Li6TePo2 (Immm)

This crystal was derived from Na6SePo2 (Immm; itself a constructed crystal) by replacing Se by Te, then replacing Na by Li.

How was it computed?
We optimised the atoms and lattice with plane-wave r2SCAN in our DFT code, keeping the symmetry. We then ran the hybrid HSE06 (VASP) on the result.

Computing times, on virtual CPUs of a shared AMD EPYC server
Method | k-points | One run
r2SCAN (our DFT code) | 5×5×5 | 47 s on 1 CPU
r2SCAN+D3(BJ)-ATM (our DFT code) | 5×5×5 | 31 s on 1 CPU
TASK (VASP) | 5×5×5 | not given
LC-ωPBE (VASP) | 3×3×3 | not given
HSE06 (VASP) | 3×3×3 | not given
HSE06+BSE (VASP) | 6×6×6 | not given
One run is the wall time to compute the 9-atom cell from scratch, at fixed geometry with those k-points, plus any analysis of its bands, orbitals and charges, which differs between methods. The time of a method with +BSE in its name includes its semilocal bands and screening, but not the run whose gap it borrows.

Spin-orbit coupling is left out of the properties listed below, though the crystal holds Te. Spin-orbit coupling splits the 6p bands of Po by 2 eV or more, so the gaps, masses and densities of states of a method without it are rough.

Where are the atoms?
The crystal is orthorhombic (Immm). Its primitive cell in JSON:
{"lattice_angstrom": [[-4.6975, 0.0, 0.0], [0.0, 6.6437, 0.0], [2.3488, -3.3218, -7.0427]], "species": ["Li", "Li", "Li", "Li", "Li", "Li", "Te", "Po", "Po"], "fractional": [[0.0, 0.257, 0.0], [0.0, 0.743, 0.0], [0.6639, 0.9105, 0.3278], [0.3361, 0.0895, 0.6722], [0.6639, 0.4173, 0.3278], [0.3361, 0.5827, 0.6722], [0.5, 0.5, 0.0], [0.8338, 0.8338, 0.6676], [0.1662, 0.1662, 0.3324]]}

What does the calculation predict?
Property | r2SCAN | HSE06
Band gap (eV) | 2.65 | 2.87
Formation energy (eV/atom) | −1.069 | n/a
Volume per atom (Å³) | 24.42 | n/a
Mean static permittivity | 8.7 | n/a

In r2SCAN the gap is indirect; the valence edge is mainly Po p. LC-ωPBE typically makes a semiconductor's gap 4.5 eV too wide. The hybrid LC-ωPBE in the program VASP disagrees on the band gap, giving 7.03 eV. TASK in the program VASP disagrees on the band gap, giving 3.75 eV. Excitons were added by the Bethe-Salpeter equation (HSE06+BSE, in VASP), on r2SCAN bands moved rigidly to the gap of HSE06. The equation's k-mesh and limited bands can put its refractive index 5% off, or 10% near the absorption edge. HSE06's gap is often 1 to 3 eV too narrow in a wide-gap crystal, and about 1 eV in a thin film, which puts the excitons too low by as much, and an index up to 15% too high. In HSE06+BSE, the mean refractive index at 589 nm is 2.74.

What is known of its stability?
At 0 K, r2SCAN finds no imaginary vibration at the zone centre.